Relaxed structures: P42/mnm RuO2(101) on R-3 Te4O9(0001)

6 cells of RuO2(101) on 2 of Te4O9(0001), with [010] along [11-20]; the film is strained by +4.0% and −1.4% in the plane and −1.1% along its normal. The learned potential PET-MAD placed the film on the substrate, for up to three pairs of terminations. DFT then relaxed up to 6 Å on each side of the interface, with the rest of the substrate held and the rest of the film rigid, and the same atoms of each slab alone.

The interface (264 O, 60 Ru and 64 Te atoms), relaxed in r2SCAN+rVV10:
388
Lattice="9.2981 0 0 0 16.1047 0 0 0 44.8" pbc="T T F"
O 1.53 0.21 7.094
O 8.354 1.224 7.098
O 4.066 6.623 7.096
O 6.179 8.263 7.094
O 3.705 9.277 7.098
O 8.715 14.676 7.096
Te 3.478 0.423 7.371
Te 7.193 2.804 7.374
Te 3.279 4.831 7.372
Te 8.127 8.475 7.371
Te 2.544 10.857 7.374
Te 7.928 12.883 7.372
O 8.75 3.93 7.502
O 1.523 5.611 7.498
O 8.322 6.564 7.501
O 4.101 11.983 7.502
O 6.172 13.663 7.498
O 3.673 14.617 7.501
O 5.541 0.715 7.887
O 2.498 2.897 7.882
O 5.911 4.444 7.887
O 0.892 8.767 7.887
O 7.147 10.95 7.882
O 1.262 12.497 7.887
Te 0.001 0.003 8.217
Te 4.65 8.056 8.217
Te 0.001 5.372 8.708
Te 4.65 13.424 8.708
O 3.242 0.77 9.231
O 7.009 2.426 9.235
O 3.695 4.863 9.231
O 7.891 8.823 9.231
O 2.36 10.478 9.235
O 8.344 12.916 9.231
O 0.484 1.473 9.421
O 5.684 6.903 9.419
O 3.138 7.741 9.425
O 5.133 9.525 9.421
O 1.035 14.955 9.419
O 7.788 15.794 9.425
Te 6.106 0.572 9.704
Te 2.091 2.484 9.701
Te 5.755 5.006 9.704
Te 1.457 8.624 9.704
Te 6.74 10.536 9.701
Te 1.106 13.059 9.704
O 0.901 4.12 9.839
O 7.768 5.22 9.842
O 0.635 6.774 9.843
O 5.55 12.172 9.839
O 3.119 13.273 9.842
O 5.284 14.827 9.843
O 4.01 1.288 11.987
O 6.178 2.829 11.987
O 3.759 3.936 11.987
O 8.659 9.34 11.987
O 1.529 10.881 11.987
O 8.408 11.988 11.987
Te 8.174 3.078 12.154
Te 2.545 5.54 12.154
Te 7.877 7.487 12.154
Te 3.525 11.131 12.154
Te 7.194 13.592 12.154
Te 3.228 15.539 12.154
O 1.516 0.257 12.36
O 8.317 1.185 12.36
O 4.113 6.61 12.36
O 6.165 8.309 12.36
O 3.668 9.237 12.36
O 8.762 14.663 12.36
O 0.93 3.285 12.657
O 7.029 5.605 12.657
O 1.339 7.215 12.657
O 5.579 11.337 12.657
O 2.38 13.657 12.657
O 5.988 15.267 12.657
Te 4.649 2.684 13.104
Te 0 10.736 13.104
Te 0 0 13.541
Te 4.649 8.052 13.541
O 7.959 3.522 13.987
O 2.269 5.132 13.987
O 8.368 7.451 13.987
O 3.31 11.574 13.987
O 6.918 13.184 13.987
O 3.719 15.504 13.987
O 5.63 1.499 14.285
O 3.132 2.427 14.285
O 5.185 4.126 14.285
O 0.981 9.552 14.285
O 7.782 10.479 14.285
O 0.536 12.178 14.285
Te 1.421 3.25 14.491
Te 6.753 5.197 14.491
Te 1.124 7.658 14.491
Te 6.07 11.302 14.491
Te 2.104 13.249 14.491
Te 5.773 15.711 14.491
O 0.639 1.396 14.658
O 5.539 6.801 14.658
O 3.12 7.908 14.658
O 5.288 9.449 14.658
O 0.89 14.853 14.658
O 7.769 15.96 14.658
O 8.659 3.972 16.8
O 1.529 5.513 16.8
O 8.408 6.62 16.8
O 4.01 12.024 16.8
O 6.178 13.565 16.8
O 3.759 14.672 16.8
Te 2.545 0.172 16.966
Te 7.877 2.118 16.966
Te 3.525 5.762 16.966
Te 7.194 8.224 16.966
Te 3.228 10.171 16.966
Te 8.174 13.815 16.966
O 4.113 1.242 17.172
O 6.165 2.941 17.172
O 3.668 3.869 17.172
O 8.762 9.295 17.172
O 1.516 10.994 17.172
O 8.317 11.921 17.172
O 7.029 0.236 17.47
O 1.339 1.847 17.47
O 5.579 5.969 17.47
O 2.38 8.289 17.47
O 5.988 9.899 17.47
O 0.93 14.022 17.47
Te 0 5.368 17.917
Te 4.649 13.421 17.917
Te 4.649 2.684 18.353
Te 0 10.736 18.353
O 8.368 2.083 18.8
O 3.31 6.206 18.8
O 6.918 7.816 18.8
O 3.719 10.136 18.8
O 7.959 14.258 18.8
O 2.269 15.868 18.8
O 0.981 4.184 19.098
O 7.782 5.111 19.098
O 0.536 6.81 19.098
O 5.63 12.236 19.098
O 3.132 13.164 19.098
O 5.185 14.862 19.098
Te 1.124 2.29 19.304
Te 6.07 5.934 19.304
Te 2.104 7.881 19.304
Te 5.773 10.342 19.304
Te 1.421 13.986 19.304
Te 6.753 15.933 19.304
O 5.539 1.433 19.47
O 3.12 2.539 19.47
O 5.288 4.08 19.47
O 0.89 9.485 19.47
O 7.769 10.592 19.47
O 0.639 12.133 19.47
O 1.541 0.114 21.642
O 8.423 1.239 21.592
O 4.025 6.622 21.612
O 6.175 8.175 21.624
O 3.767 9.313 21.61
O 8.68 14.675 21.603
Te 7.253 2.888 21.743
Te 8.188 8.426 21.712
Te 3.544 0.374 21.797
Te 3.208 4.777 21.761
Te 2.603 10.995 21.764
Te 7.782 12.863 21.752
O 8.847 3.906 22.028
O 1.543 5.673 22.034
O 8.322 6.537 21.956
O 4.189 11.993 22.125
O 6.148 13.773 22.129
O 6.014 4.536 22.217
O 0.92 8.609 22.196
O 6.905 11.013 22.24
O 1.376 12.628 22.245
O 3.651 14.613 22.164
O 5.566 0.569 22.288
O 2.231 2.985 22.278
Te 4.632 8.043 22.73
Te 9.289 16.081 22.731
Te 0.011 5.4 23.2
Te 4.658 13.443 23.361
O 8.013 8.961 23.533
O 2.189 10.498 23.547
O 3.336 0.977 23.585
O 6.9 2.466 23.568
O 3.776 4.642 23.576
O 8.379 12.712 23.555
O 7.731 15.816 23.836
O 0.502 1.421 23.925
O 3.082 7.782 23.873
O 5.186 9.468 23.945
O 5.583 6.844 23.956
Te 1.376 8.636 24.045
O 0.917 14.892 23.993
Te 6.084 0.62 24.116
Te 2.041 2.533 24.117
Te 5.778 4.947 24.067
Te 6.758 10.562 24.085
Te 1.061 12.97 24.104
O 7.728 5.193 24.2
O 0.589 6.828 24.295
O 0.937 4.228 24.424
O 5.658 12.234 24.433
O 3.064 13.194 24.359
O 5.3 14.9 24.482
O 4.239 2.918 26.344
O 8.854 2.935 26.339
O 3.768 5.614 26.314
O 3.736 10.958 26.334
O 8.51 11.061 26.345
O 8.85 13.716 26.292
O 3.731 0.241 26.352
O 8.455 0.3 26.426
O 4.189 8.302 26.434
O 8.802 8.349 26.356
O 8.461 5.676 26.523
O 4.215 13.652 26.553
Ru 2.95 1.765 27.041
Ru 0.41 4.453 26.997
Ru 5.075 4.461 27.015
Ru 2.954 7.093 27.041
Ru 5.027 9.817 27.042
Ru 7.57 12.562 27.035
Ru 0.409 15.216 27.027
Ru 5.045 15.193 27.026
Ru 7.586 1.801 27.067
Ru 7.56 7.163 27.084
Ru 0.39 9.817 27.057
Ru 2.958 12.466 27.056
O 6.026 0.745 27.706
O 1.416 0.791 27.747
O 6.603 3.44 27.743
O 1.944 3.473 27.723
O 1.434 6.138 27.748
O 6.023 6.113 27.74
O 1.909 8.828 27.747
O 6.576 8.787 27.74
O 6.048 11.486 27.712
O 1.913 14.214 27.743
O 6.606 14.18 27.733
O 1.425 11.518 27.753
O 3.707 2.005 28.797
O 8.348 1.991 28.815
O 8.991 4.644 28.795
O 4.291 4.683 28.777
O 3.684 7.361 28.808
O 8.36 7.362 28.809
O 4.29 10.052 28.802
O 8.924 10.069 28.798
O 3.661 12.695 28.842
O 8.36 12.749 28.769
O 4.308 15.412 28.788
O 8.957 15.419 28.791
Ru 0.529 0.946 29.507
Ru 5.171 0.942 29.499
Ru 2.825 3.631 29.497
Ru 7.481 3.63 29.512
Ru 0.534 6.3 29.503
Ru 5.163 6.303 29.509
Ru 2.814 8.996 29.502
Ru 7.469 8.991 29.514
Ru 0.518 11.686 29.504
Ru 5.176 11.672 29.505
Ru 2.817 14.361 29.503
Ru 7.476 14.368 29.502
O 1.387 2.576 30.258
O 6.033 2.574 30.259
O 1.97 5.256 30.258
O 6.618 5.259 30.253
O 1.38 7.939 30.259
O 6.03 7.935 30.262
O 1.957 10.625 30.262
O 6.615 10.622 30.258
O 1.378 13.311 30.26
O 6.034 13.307 30.255
O 1.971 15.995 30.254
O 6.613 15.996 30.253
O 4.272 1.134 31.272
O 8.921 1.133 31.274
O 3.727 3.82 31.264
O 8.379 3.821 31.275
O 4.268 6.502 31.278
O 8.923 6.498 31.267
O 3.725 9.187 31.269
O 8.376 9.189 31.275
O 4.275 11.868 31.278
O 8.914 11.876 31.264
O 3.723 14.554 31.265
O 8.379 14.558 31.27
Ru 2.837 0.066 32.022
Ru 7.486 0.066 32.022
Ru 0.511 2.749 32.022
Ru 5.16 2.749 32.022
Ru 2.837 5.434 32.022
Ru 7.486 5.434 32.022
Ru 0.511 8.117 32.022
Ru 5.16 8.117 32.022
Ru 2.837 10.802 32.022
Ru 7.486 10.802 32.022
Ru 0.511 13.486 32.022
Ru 5.16 13.486 32.022
O 1.912 1.626 32.796
O 6.561 1.626 32.796
O 1.438 4.309 32.798
O 6.087 4.309 32.798
O 1.912 6.994 32.796
O 6.561 6.994 32.796
O 1.438 9.677 32.798
O 6.087 9.677 32.798
O 1.912 12.362 32.796
O 6.561 12.362 32.796
O 1.438 15.045 32.798
O 6.087 15.045 32.798
O 3.726 0.248 33.775
O 8.376 0.248 33.775
O 4.271 2.932 33.775
O 8.92 2.932 33.775
O 3.726 5.616 33.775
O 8.376 5.616 33.775
O 4.271 8.3 33.775
O 8.92 8.3 33.775
O 3.726 10.984 33.775
O 8.376 10.984 33.775
O 4.271 13.668 33.775
O 8.92 13.668 33.775
Ru 2.854 1.848 34.546
Ru 7.503 1.848 34.546
Ru 0.493 4.53 34.547
Ru 5.142 4.53 34.547
Ru 2.854 7.216 34.546
Ru 7.503 7.216 34.546
Ru 0.493 9.899 34.547
Ru 5.142 9.899 34.547
Ru 2.854 12.584 34.546
Ru 7.503 12.584 34.546
Ru 0.493 15.267 34.547
Ru 5.142 15.267 34.547
O 1.392 0.776 35.27
O 6.041 0.776 35.27
O 1.96 3.463 35.268
O 6.609 3.463 35.268
O 1.392 6.144 35.27
O 6.041 6.144 35.27
O 1.96 8.831 35.268
O 6.609 8.831 35.268
O 1.392 11.513 35.27
O 6.041 11.513 35.27
O 1.96 14.199 35.268
O 6.609 14.199 35.268
O 3.76 2.011 36.31
O 8.409 2.011 36.31
O 4.238 4.695 36.313
O 8.887 4.695 36.313
O 3.76 7.379 36.31
O 8.409 7.379 36.31
O 4.238 10.063 36.313
O 8.887 10.063 36.313
O 3.76 12.747 36.31
O 8.409 12.747 36.31
O 4.238 15.432 36.313
O 8.887 15.432 36.313
Ru 0.63 0.978 37.015
Ru 5.279 0.978 37.015
Ru 2.719 3.662 37.013
Ru 7.368 3.662 37.013
Ru 0.63 6.346 37.015
Ru 5.279 6.346 37.015
Ru 2.719 9.03 37.013
Ru 7.368 9.03 37.013
Ru 0.63 11.715 37.015
Ru 5.279 11.715 37.015
Ru 2.719 14.399 37.013
Ru 7.368 14.399 37.013
O 1.478 2.467 37.719
O 6.127 2.467 37.719
O 1.865 5.15 37.719
O 6.514 5.15 37.719
O 1.478 7.835 37.719
O 6.127 7.835 37.719
O 1.865 10.518 37.719
O 6.514 10.518 37.719
O 1.478 13.203 37.719
O 6.127 13.203 37.719
O 1.865 15.886 37.719
O 6.514 15.886 37.719

The strained slab of P42/mnm RuO2(101) alone (120 O and 60 Ru atoms), relaxed in r2SCAN+rVV10:
180
Lattice="9.2981 0 0 0 16.1047 0 0 0 25.6" pbc="T T F"
O 3.798 0.259 7.117
O 8.447 0.259 7.117
O 4.197 2.943 7.117
O 8.846 2.943 7.117
O 3.798 5.627 7.117
O 8.447 5.627 7.117
O 4.197 8.311 7.117
O 8.846 8.311 7.117
O 3.798 10.995 7.118
O 8.447 10.995 7.117
O 4.197 13.679 7.117
O 8.846 13.679 7.117
Ru 2.956 1.756 7.819
Ru 7.605 1.756 7.819
Ru 0.39 4.44 7.82
Ru 5.039 4.44 7.82
Ru 2.956 7.124 7.819
Ru 7.605 7.124 7.819
Ru 0.39 9.808 7.82
Ru 5.04 9.808 7.82
Ru 2.956 12.492 7.819
Ru 7.605 12.492 7.819
Ru 0.39 15.176 7.82
Ru 5.04 15.176 7.82
O 1.421 0.744 8.512
O 6.07 0.744 8.512
O 1.925 3.428 8.512
O 6.574 3.428 8.511
O 1.421 6.112 8.512
O 6.07 6.112 8.512
O 1.925 8.796 8.512
O 6.574 8.796 8.511
O 1.421 11.48 8.512
O 6.07 11.48 8.512
O 1.925 14.165 8.512
O 6.574 14.164 8.512
O 3.713 2.002 9.563
O 8.362 2.002 9.563
O 4.283 4.685 9.563
O 8.932 4.685 9.563
O 3.713 7.37 9.563
O 8.362 7.37 9.563
O 4.283 10.054 9.563
O 8.932 10.054 9.563
O 3.713 12.738 9.563
O 8.362 12.738 9.563
O 4.283 15.422 9.563
O 8.932 15.422 9.563
Ru 0.525 0.934 10.275
Ru 5.174 0.934 10.275
Ru 2.821 3.618 10.276
Ru 7.47 3.618 10.276
Ru 0.525 6.302 10.275
Ru 5.174 6.302 10.275
Ru 2.821 8.986 10.276
Ru 7.47 8.986 10.276
Ru 0.525 11.67 10.275
Ru 5.174 11.67 10.275
Ru 2.821 14.355 10.276
Ru 7.47 14.354 10.276
O 1.387 2.56 11.034
O 6.036 2.56 11.034
O 1.959 5.244 11.035
O 6.609 5.244 11.035
O 1.387 7.928 11.035
O 6.036 7.928 11.034
O 1.96 10.612 11.035
O 6.609 10.612 11.035
O 1.387 13.296 11.035
O 6.036 13.296 11.034
O 1.96 15.981 11.035
O 6.608 15.98 11.035
O 4.267 1.127 12.043
O 8.916 1.127 12.043
O 3.728 3.811 12.043
O 8.377 3.811 12.043
O 4.267 6.496 12.043
O 8.916 6.496 12.043
O 3.728 9.18 12.043
O 8.377 9.18 12.043
O 4.267 11.864 12.043
O 8.916 11.864 12.043
O 3.728 14.548 12.043
O 8.377 14.548 12.043
Ru 2.836 0.056 12.796
Ru 7.485 0.056 12.796
Ru 0.51 2.739 12.796
Ru 5.159 2.739 12.796
Ru 2.836 5.424 12.796
Ru 7.485 5.424 12.796
Ru 0.51 8.108 12.796
Ru 5.159 8.108 12.796
Ru 2.836 10.792 12.796
Ru 7.485 10.792 12.796
Ru 0.51 13.476 12.796
Ru 5.159 13.476 12.796
O 1.911 1.616 13.57
O 6.56 1.616 13.57
O 1.437 4.299 13.572
O 6.086 4.299 13.572
O 1.911 6.984 13.57
O 6.56 6.984 13.57
O 1.437 9.667 13.572
O 6.086 9.667 13.572
O 1.911 12.353 13.57
O 6.56 12.353 13.57
O 1.437 15.035 13.572
O 6.086 15.035 13.572
O 3.726 0.238 14.549
O 8.375 0.238 14.549
O 4.27 2.922 14.549
O 8.919 2.922 14.549
O 3.726 5.606 14.549
O 8.375 5.606 14.549
O 4.27 8.29 14.549
O 8.919 8.29 14.549
O 3.726 10.974 14.549
O 8.375 10.974 14.549
O 4.27 13.658 14.549
O 8.919 13.658 14.549
Ru 2.854 1.838 15.32
Ru 7.503 1.838 15.32
Ru 0.492 4.521 15.321
Ru 5.141 4.521 15.321
Ru 2.854 7.206 15.32
Ru 7.503 7.206 15.32
Ru 0.492 9.889 15.321
Ru 5.141 9.889 15.321
Ru 2.854 12.574 15.32
Ru 7.503 12.574 15.32
Ru 0.492 15.257 15.321
Ru 5.141 15.257 15.321
O 1.392 0.766 16.044
O 6.041 0.766 16.044
O 1.959 3.453 16.042
O 6.608 3.453 16.042
O 1.392 6.135 16.044
O 6.041 6.135 16.044
O 1.959 8.821 16.042
O 6.608 8.821 16.042
O 1.392 11.503 16.044
O 6.041 11.503 16.044
O 1.959 14.189 16.042
O 6.608 14.189 16.042
O 3.759 2.001 17.084
O 8.408 2.001 17.084
O 4.238 4.685 17.087
O 8.887 4.685 17.087
O 3.759 7.369 17.084
O 8.408 7.369 17.084
O 4.238 10.054 17.087
O 8.887 10.054 17.087
O 3.759 12.738 17.084
O 8.408 12.738 17.084
O 4.238 15.422 17.087
O 8.887 15.422 17.087
Ru 0.629 0.968 17.789
Ru 5.278 0.968 17.789
Ru 2.718 3.652 17.787
Ru 7.367 3.652 17.787
Ru 0.629 6.337 17.789
Ru 5.278 6.337 17.789
Ru 2.718 9.021 17.787
Ru 7.367 9.021 17.787
Ru 0.629 11.705 17.789
Ru 5.278 11.705 17.789
Ru 2.718 14.389 17.787
Ru 7.367 14.389 17.787
O 1.478 2.457 18.493
O 6.127 2.457 18.493
O 1.864 5.14 18.493
O 6.513 5.14 18.493
O 1.478 7.825 18.493
O 6.127 7.825 18.493
O 1.864 10.508 18.493
O 6.513 10.508 18.493
O 1.478 13.193 18.493
O 6.127 13.193 18.493
O 1.864 15.876 18.493
O 6.513 15.876 18.493
